Relaxed surfaces of BaLaAlO4 (P212121)

Miller indices refer to the conventional cell with roughly a = 5.9 Å, b = 7.3 Å, c = 9.9 Å. A slab's termination, or an adsorbate's site, needn't be the most stable one. Unless it was free, the lattice is the bulk crystal's, which may come from another functional.

A (010) slab (8 Al, 8 Ba, 8 La and 32 O atoms), relaxed in r2SCAN with the first 24 atoms held:
56
Lattice="5.8313 0 0 0 9.8593 0 0 0 30.3639" pbc="T T F"
O 5.801 0.743 12.747
Ba 2.842 0.799 12.737
O 4.426 8.044 12.896
Al 3.016 4.103 13.165
O 1.406 8.159 13.27
O 1.51 3.229 13.454
Al 5.731 9.032 13.56
O 4.322 3.114 13.829
Ba 0.073 5.729 13.988
O 2.946 5.673 13.977
O 2.23 0.501 15.185
La 0.091 1.944 15.162
La 3.007 7.915 15.202
O 5.145 9.358 15.179
Ba 2.989 4.13 16.376
O 0.03 4.186 16.387
O 1.406 6.745 16.535
Al 2.815 0.827 16.804
O 4.426 6.63 16.91
O 4.321 1.701 17.094
Al 0.1 5.757 17.199
O 1.51 1.815 17.468
O 2.885 9.116 17.617
Ba 5.758 9.06 17.627
O 2.97 0.161 7.914
La 3.079 7.833 8.13
O 1.682 6.317 8.968
Ba 2.979 3.795 9.109
O 5.566 4.159 9.294
O 4.712 6.967 9.436
Al 2.82 0.682 9.574
Al 0.165 5.776 9.749
O 1.502 1.654 10.175
O 4.206 1.492 10.269
O 2.657 8.897 10.287
Ba 5.747 9.285 10.439
La 5.737 2.996 11.397
O 3.482 4.434 11.505
O 0.648 5.676 11.455
La 2.811 6.821 11.625
La 5.727 3.038 18.739
O 3.564 4.183 18.909
O 0.567 5.425 18.859
La 2.821 6.864 18.966
Ba 2.831 0.574 19.925
O 5.573 0.962 20.077
O 1.29 8.367 20.095
O 4.418 8.206 20.189
Al 3.081 4.083 20.614
Al 5.735 9.178 20.79
O 1.796 2.893 20.927
O 2.651 5.7 21.07
Ba 0.063 6.064 21.255
O 4.597 3.542 21.396
La 0.164 2.026 22.234
O 0.054 9.698 22.45

A (001) slab (8 Al, 8 Ba, 8 La and 32 O atoms), relaxed in r2SCAN:
56
Lattice="5.8313 0 0 0 7.2786 0 0 0 34.4775" pbc="T T F"
La 2.833 5.193 8.18
O 1.523 3.322 8.332
O 4.42 3.63 8.275
O 2.976 0.212 8.954
Ba 0.162 0.877 9.019
Al 0.086 3.975 9.06
O 0.473 5.666 9.29
O 3.378 5.297 10.564
Al 3.014 7.002 10.642
Ba 3.028 2.815 10.651
O 0.026 3.156 10.659
O 1.549 0.227 11.496
O 4.39 0.444 11.501
La 5.735 5.46 11.794
La 0.101 1.837 12.847
O 4.324 3.749 13.128
O 1.461 4.133 13.065
Al 2.809 3.446 13.969
Ba 2.829 6.628 13.964
O 5.781 6.723 13.987
O 2.269 1.801 14.235
O 5.182 1.839 15.317
Al 5.729 0.202 15.588
O 2.877 4.218 15.562
Ba 5.749 4.291 15.585
O 1.409 7.156 16.437
O 4.413 6.79 16.541
La 3.009 1.83 16.716
La 2.822 5.469 17.762
O 1.418 3.151 17.936
O 4.423 3.517 18.041
O 2.954 0.579 18.916
Ba 0.082 0.652 18.892
Al 0.102 3.841 18.89
O 0.649 5.478 19.16
O 3.563 5.441 20.243
Ba 3.003 2.988 20.513
O 0.05 3.083 20.491
Al 3.022 7.085 20.509
O 1.507 0.109 21.35
O 4.371 0.493 21.413
La 5.731 5.476 21.63
La 0.096 1.821 22.683
O 4.282 3.866 22.982
O 1.441 4.083 22.976
Al 2.817 3.363 23.835
Ba 2.803 6.454 23.826
O 5.805 6.795 23.818
O 2.453 1.658 23.914
O 5.358 2.027 25.187
Al 5.746 0.336 25.417
O 2.855 3.851 25.523
Ba 5.669 4.516 25.458
O 4.309 6.962 26.146
O 1.411 7.269 26.202
La 2.998 1.554 26.297

A (011) slab (8 Al, 8 Ba, 8 La and 32 O atoms), relaxed in r2SCAN with the first 22 atoms held:
56
Lattice="5.8313 0 0 0 12.255 0 0 0 27.4908" pbc="T T F"
Al 2.815 7.033 11.631
O 1.51 8.222 11.579
La 3.007 3.852 11.989
La 5.74 9.955 11.956
O 2.946 1.32 12.335
Ba 0.073 1.372 12.31
Al 3.016 11.829 12.614
O 2.885 6.252 13.218
Ba 5.758 6.213 13.259
O 1.51 11.298 13.365
O 4.322 11.429 13.735
O 1.406 3.702 13.756
O 4.426 3.832 14.125
Ba 2.842 8.918 14.231
O 5.801 8.879 14.273
Al 0.1 3.301 14.877
Ba 2.989 1.504 15.181
O 0.03 1.555 15.156
La 2.824 5.175 15.535
La 0.091 11.279 15.502
O 4.426 6.908 15.912
Al 5.731 8.098 15.859
O 1.657 11.578 8.226
Ba 2.61 4.354 8.382
O 5.828 5.007 8.537
O 4.437 11.754 8.521
Ba 3.083 9.621 9.019
Al 0.163 11.202 9.023
O 0.029 9.381 9.273
La 2.857 0.684 9.657
O 4.156 2.866 9.842
Al 5.616 3.858 9.889
La 0.11 7.022 9.855
O 1.298 2.996 10.194
O 2.361 5.967 10.301
O 0.589 11.835 10.652
O 3.492 11.02 11.144
O 5.187 4.974 11.202
O 4.361 7.854 11.401
O 1.445 7.277 16.09
O 0.576 4.111 16.346
O 2.271 10.156 16.289
O 3.505 3.296 16.839
O 5.276 9.164 17.19
O 4.214 12.135 17.297
O 1.241 0.009 17.649
La 3.025 8.109 17.636
Al 2.7 11.273 17.602
La 5.773 2.192 17.834
O 2.945 5.749 18.217
Al 3.079 3.928 18.468
Ba 0.167 5.509 18.472
O 1.521 3.377 18.97
O 2.913 10.123 18.953
Ba 5.525 10.776 19.109
O 4.573 3.553 19.265

A (101) slab (12 Al, 12 Ba, 12 La and 48 O atoms), relaxed in r2SCAN:
84
Lattice="7.2786 0 0 0 11.4547 0 0 0 30.4845" pbc="T T F"
La 5.795 1.048 8.179
La 1.5 6.742 8.289
O 0.659 4.705 8.648
O 1.786 9.044 8.727
O 6.46 10.51 8.653
O 6.695 7.672 8.848
O 0.527 1.862 8.864
O 3.579 6.19 9.201
O 3.914 0.563 9.345
Ba 4.202 9.125 9.339
Al 0.146 9.201 9.316
O 5.471 3.106 9.442
Ba 2.997 3.349 9.458
Al 7.187 3.39 9.481
Ba 6.413 6.241 10.937
Al 3.253 6.301 10.929
O 1.582 6.815 10.87
Ba 0.803 0.477 11.118
Al 3.981 0.513 11.1
O 7.217 9.345 11.087
O 0.341 3.527 11.187
O 3.71 4.8 11.749
O 4.149 7.628 11.713
O 3.311 10.457 11.721
O 5.595 0.609 11.764
O 3.102 1.891 11.794
La 5.475 2.98 12.419
La 1.819 8.586 12.541
La 5.52 9.628 12.905
La 1.788 3.82 13.092
O 0.165 1.975 13.697
O 6.684 4.857 13.65
O 6.79 7.753 13.663
O 0.655 10.565 13.691
O 1.846 6.282 13.762
O 4.071 3.208 14.323
Al 0.201 6.274 14.348
Ba 4.288 6.258 14.327
Ba 3.029 0.44 14.432
O 3.567 8.985 14.391
Al 7.108 0.447 14.506
O 5.468 11.354 14.769
O 1.829 3.924 15.716
Al 3.469 3.376 15.978
Ba 6.668 3.383 16.052
O 7.206 6.293 16.093
Al 3.84 9.004 16.137
O 0.432 0.615 16.162
Ba 0.649 9.02 16.158
O 5.485 8.996 16.722
O 3.804 1.848 16.787
O 4.294 4.713 16.794
O 3.15 7.525 16.821
O 3.044 10.421 16.834
La 5.427 0.004 17.393
La 1.881 5.65 17.58
La 5.459 6.693 17.943
La 1.835 0.843 18.066
O 6.741 1.932 18.691
O 1.955 3.214 18.72
O 0.07 10.478 18.736
O 6.951 4.821 18.764
O 0.51 7.65 18.771
O 3.98 0.296 19.297
Al 0.342 3.31 19.385
Ba 4.442 3.346 19.366
O 3.578 5.933 19.398
Ba 2.774 9.037 19.548
O 5.221 8.463 19.615
Al 6.893 8.977 19.556
Al 3.547 0.433 21.003
Ba 6.636 0.474 21.026
O 1.832 0.718 21.042
O 0.275 3.261 21.14
Ba 0.563 6.153 21.146
Al 3.785 6.077 21.168
O 7.218 9.088 21.283
O 4.166 1.961 21.621
O 3.055 7.606 21.636
O 2.82 4.768 21.832
O 5.426 6.234 21.757
O 4.298 10.573 21.837
La 5.139 8.536 22.195
La 2.156 2.775 22.305

A (111) slab (12 Al, 12 Ba, 12 La and 48 O atoms), relaxed in r2SCAN with the first 32 atoms held:
84
Lattice="9.3265 0 0 3.646 10.859 0 0 0 28.2361" pbc="T T F"
Ba 6.164 1.527 12.032
O 3.343 2.681 11.956
Ba 6.123 10.607 12.072
La 11.837 9.303 12.165
O 5.709 5.382 12.339
O 9.328 9.506 12.305
O 7.941 3.826 12.574
Ba 9.054 6.677 12.638
O 1.574 4.633 13.384
Al 6.606 4.471 13.536
O 2.549 7.368 13.566
O 7.691 0.415 13.731
O 1.162 1.687 13.835
La 5.236 7.344 13.924
Al 8.612 9.731 13.903
O 7.278 8.581 14.037
O 4.376 0.534 14.05
O 4.318 9.72 14.125
La 3.382 2.871 14.337
Al 9.321 0.477 14.372
O 5.89 3.109 14.402
Al 2.251 5.869 14.454
O 7.197 5.661 14.705
O 3.881 5.341 14.821
Ba 9.095 3.646 15.39
O 9.509 9.411 15.373
O 10.41 6.246 15.723
La 6.336 1.031 15.838
O 9.023 0.774 16.088
Ba 11.803 8.699 16.204
Ba 6.164 10.479 16.164
La 8.191 7.395 16.297
O 9.266 0.63 7.997
Ba 9.964 3.864 8.001
O 2.139 5.876 8.441
O 9.451 7.831 8.364
Ba 3.317 8.076 8.363
La 2.075 0.44 8.561
O 5.936 9.218 9.219
O 2.289 2.729 9.361
Al 10.184 6.616 9.379
O 5.214 6.461 9.458
Al 8.518 0.941 9.571
O 8.249 2.671 9.818
La 8.889 9.342 9.89
O 4.032 0.681 10.011
O 5.175 3.393 10.031
O 10.971 10.649 10.141
O 9.411 5.224 10.171
Al 3.778 2.42 10.257
La 6.889 4.818 10.274
Al 5.872 7.825 10.313
O 10.942 7.63 10.631
O 0.593 0.685 10.691
O 7.511 7.525 10.819
Ba 3.415 5.505 11.098
La 9.993 3.012 11.649
O 4.728 8.255 11.607
O 2.059 3.429 16.395
O 5.732 7.647 16.51
O 4.293 1.89 16.726
Ba 5.357 4.846 16.856
O 7.237 2.658 17.516
Al 2.913 2.544 17.657
O 8.177 5.421 17.716
O 7.789 9.453 17.814
O 3.532 6.781 17.894
La 11.059 5.411 17.994
Al 4.888 7.866 18.086
O 10.545 10.653 18.067
O 4.45 9.593 18.164
La 9.096 0.943 18.324
O 9.813 7.733 18.446
O 2.256 1.109 18.473
Al 8.036 3.867 18.538
O 3.546 3.786 18.703
Al 9.387 9.449 18.673
O 9.653 3.281 18.755
Ba 5.444 2.163 19.501
O 5.937 7.742 19.503
La 6.512 10.004 19.655
O 7.035 4.091 19.94
Ba 7.914 6.507 20.125
O 8.691 10.009 20.226

A (012) slab (12 Al, 12 Ba, 12 La and 48 O atoms), relaxed in r2SCAN:
84
Lattice="5.8313 0 0 0 17.5818 0 0 0 28.0606" pbc="T T F"
Ba 5.466 3.083 8.066
O 0.024 5.833 8.081
O 4.464 13.373 8.261
La 0.206 8.159 8.517
Ba 0.277 15.582 8.534
O 2.827 15.755 8.767
O 1.248 1.574 9.171
Al 3.232 14.146 9.266
O 2.295 7.686 9.437
O 4.425 9.821 9.436
O 1.406 10.199 9.447
La 5.675 11.984 9.575
O 4.392 1.399 9.684
Al 5.725 5.543 9.798
O 1.652 13.45 9.755
Al 2.826 9.29 9.955
O 4.388 4.474 10.195
Al 0.107 0.956 10.388
O 5.279 7.12 10.44
O 1.312 4.799 10.502
La 2.742 2.794 10.667
O 4.198 14.149 10.807
O 0.135 16.804 10.837
Ba 3.043 16.892 11.06
La 2.943 6.397 11.376
O 2.864 9.225 11.747
O 0.686 1.805 11.824
Ba 2.778 12.028 11.926
Ba 5.696 9.103 11.971
O 5.796 11.944 12.078
La 5.79 14.67 12.446
O 3.575 1.415 12.613
Ba 0.001 4.139 12.79
O 2.926 4.129 12.863
O 1.389 6.939 13.133
O 4.383 7.171 13.438
O 2.145 13.816 13.612
O 4.248 16.058 13.607
La 5.679 0.669 13.747
Al 2.984 2.604 13.756
O 1.383 16.413 13.817
Al 5.655 11.761 13.851
O 4.299 10.706 14.244
Al 2.739 15.358 14.21
Al 0.068 6.934 14.305
La 2.763 8.868 14.314
O 5.06 13.303 14.449
O 1.332 11.061 14.453
O 1.467 2.367 14.622
O 4.305 2.598 14.928
O 0.01 5.408 15.197
Ba 2.917 5.398 15.271
O 0.659 8.122 15.448
La 2.874 12.449 15.614
O 2.881 15.175 15.983
Ba 2.78 0.435 16.09
Ba 5.693 15.091 16.135
O 3.602 7.733 16.236
O 5.779 0.312 16.314
La 0.027 3.14 16.684
Ba 0.128 10.227 17.001
O 3.051 10.315 17.224
O 1.282 12.971 17.254
La 5.658 6.743 17.394
O 2.363 2.417 17.621
O 4.227 4.738 17.558
Al 3.022 8.582 17.673
O 1.473 5.064 17.865
Al 5.742 0.247 18.106
Al 2.809 3.994 18.263
O 4.568 13.669 18.305
O 1.476 8.139 18.376
La 2.759 15.135 18.485
O 5.21 1.851 18.623
O 4.322 16.92 18.614
O 1.509 17.298 18.624
Al 0.316 12.973 18.795
O 4.164 7.964 18.89
O 5.743 11.364 19.294
La 3.121 1.378 19.543
Ba 3.193 11.537 19.526
O 1.548 13.746 19.8
O 2.94 3.705 19.98
Ba 2.551 6.454 19.994

A (110) slab (12 Al, 12 Ba, 12 La and 48 O atoms), relaxed in r2SCAN:
84
Lattice="9.3265 0 0 0 9.8593 0 0 0 29.5698" pbc="T T F"
O 9.207 2.837 8.02
La 2.027 3.44 8.333
O 2.114 5.76 8.303
O 4.903 6.827 8.53
Ba 3.788 8.885 8.742
O 8.207 5.625 9.063
Al 3.657 5.832 9.136
Al 8.552 3.949 9.226
Ba 8.635 0.656 9.369
O 4.07 4.16 9.594
O 5.906 0.014 9.673
O 2.669 1.619 9.652
O 7.358 3.027 10.126
La 0.605 6.718 10.134
O 0.68 4.103 10.298
La 5.176 2.139 10.488
O 3.194 6.647 10.645
Ba 6.28 5.93 10.681
O 8.012 8.189 10.677
O 1.524 9.103 10.691
Al 6.6 9.135 11.146
Al 2.203 0.8 11.177
O 3.803 0.521 11.882
O 7.204 0.762 11.908
Ba 2.532 4.178 12.013
O 1.096 1.678 12.251
O 5.769 8.191 12.386
La 8.238 2.937 12.473
O 5.649 3.156 12.573
O 1.14 6.559 12.614
La 3.344 7.907 12.565
O 7.762 5.368 12.845
Ba 9.079 9.037 13.106
O 4.4 5.691 13.381
Al 9.289 5.718 13.614
Al 4.994 4.107 13.888
Ba 5.367 0.762 13.952
O 0.679 4.17 14.105
O 1.988 9.366 14.255
O 3.63 3.157 14.514
O 8.381 1.773 14.567
La 6.318 6.834 14.638
La 1.608 1.905 14.932
O 8.872 6.702 15.002
O 4.296 8.086 15.056
O 5.938 4.437 15.314
O 7.247 9.099 15.465
Ba 2.559 5.691 15.617
Al 2.932 9.037 15.682
Al 7.963 0.789 15.956
O 3.526 0.761 16.189
Ba 8.174 4.107 16.464
O 0.164 0.439 16.724
O 6.786 1.63 16.956
La 4.582 2.977 17.004
O 2.277 8.085 16.997
La 9.015 7.866 17.097
O 2.157 3.262 17.184
O 6.83 6.607 17.318
Ba 5.394 9.107 17.556
O 4.123 5.451 17.688
O 0.722 5.692 17.662
Al 1.326 4.205 18.423
Al 5.723 5.73 18.393
Ba 1.646 1 18.889
O 4.732 1.717 18.925
O 9.24 3.26 18.893
O 6.402 4.173 18.878
La 2.75 7.069 19.082
O 7.246 9.033 19.272
La 7.321 1.788 19.435
O 0.568 7.957 19.444
O 2.02 4.943 19.897
O 5.257 6.549 19.918
O 3.856 9.09 19.976
Ba 8.618 5.585 20.201
Al 8.701 8.879 20.344
Al 4.269 0.902 20.433
O 9.046 0.695 20.507
Ba 4.138 3.955 20.828
O 3.023 1.897 21.04
La 5.899 8.369 21.237
O 5.813 0.83 21.267
O 8.046 7.767 21.55

A (120) slab (16 Al, 16 Ba, 16 La and 64 O atoms), relaxed in r2SCAN with the first 38 atoms held:
112
Lattice="9.8593 0 0 0 13.7476 0 0 0 27.9384" pbc="T T F"
O 4.428 11.441 12.014
O 1.815 8.948 12.057
O 0.743 0.195 12.159
O 4.186 7.121 12.191
O 3.229 1.876 12.375
O 8.159 1.691 12.476
O 5.673 3.372 12.692
O 9.116 10.194 12.66
O 9.358 5.873 12.837
O 6.745 8.366 12.794
La 2.985 13.243 13.166
La 1.944 6.524 13.263
Al 0.827 9.704 13.312
Al 4.103 3.001 13.418
O 3.114 4.46 13.546
O 5.431 0.163 13.563
Ba 0.799 2.627 13.689
Ba 4.13 9.625 13.767
O 1.701 11.135 13.864
O 6.63 11.126 14.075
Ba 5.729 5.887 14.249
Ba 9.06 12.637 14.172
O 8.044 4.054 14.393
O 0.501 8.35 14.375
Al 9.032 5.513 14.52
Al 5.757 12.557 14.627
La 6.874 1.99 14.676
La 7.915 9.019 14.772
O 1.815 0.148 15.145
O 4.428 2.64 15.101
O 0.743 5.142 15.247
O 4.186 12.068 15.279
O 3.229 6.823 15.462
O 8.159 6.638 15.563
O 9.116 1.393 15.747
O 5.673 8.319 15.779
O 9.358 10.82 15.924
O 6.745 13.313 15.881
O 8.398 10.983 7.38
O 6.479 3.934 8.002
Ba 9.007 2.863 8.071
Ba 5.689 9.763 8.128
O 7.828 8.194 8.192
O 6.841 1.148 8.264
Al 5.733 2.443 8.355
Al 8.913 9.602 8.384
La 6.753 6.218 8.626
O 4.555 6.864 8.84
La 7.829 12.715 8.767
O 1.526 3.617 9.01
O 0.634 9.068 9.018
O 4.384 2.352 9.382
O 3.268 10.51 9.436
O 8.889 5.038 9.65
O 5.718 12.021 9.561
O 9.564 0.861 9.658
La 2.853 8.277 9.931
O 8.323 10.436 9.867
Al 0.709 4.676 10.154
La 2.053 1.617 10.254
Al 4.109 11.776 10.296
Ba 3.998 4.815 10.434
O 5.566 8.974 10.463
O 3.118 13.234 10.483
Ba 0.893 11.312 10.556
O 1.645 6.077 10.713
O 6.578 6.134 11.003
Ba 9.102 7.775 10.984
Ba 5.701 0.798 11.172
O 8.014 12.948 11.215
Al 9.078 0.598 11.379
O 0.398 3.423 11.388
Al 5.738 7.622 11.54
La 6.87 10.736 11.652
La 7.956 4.151 11.844
La 3.027 4.362 16.094
La 1.941 11.525 16.286
Al 0.808 0.892 16.398
O 5.328 5.09 16.55
Al 4.148 7.915 16.56
O 3.084 9.313 16.723
Ba 0.772 7.716 16.767
O 1.648 2.38 16.935
Ba 4.173 0.739 16.955
O 6.575 2.437 17.226
Ba 5.823 10.95 17.382
Ba 8.928 3.698 17.505
O 8.048 9.028 17.456
O 0.636 13.287 17.475
Al 9.039 10.486 17.643
La 6.983 6.897 17.684
Al 5.639 3.838 17.784
La 7.783 0.237 18.008
O 3.393 11.825 18.071
O 3.96 3.476 18.289
O 4.634 7.653 18.281
O 0.789 10.241 18.378
O 8.198 11.751 18.503
O 9.314 6.161 18.556
O 6.456 4.897 18.928
O 5.564 13.194 18.92
O 9.484 1.65 19.098
La 2.9 9.547 19.171
La 1.823 2.296 19.313
Al 0.803 6.071 19.583
Al 3.984 12.659 19.554
O 2.898 0.32 19.746
O 1.911 7.365 19.675
Ba 0.759 12.498 19.811
O 1.549 4.58 19.937
Ba 4.077 5.651 19.867
O 3.468 11.278 20.558
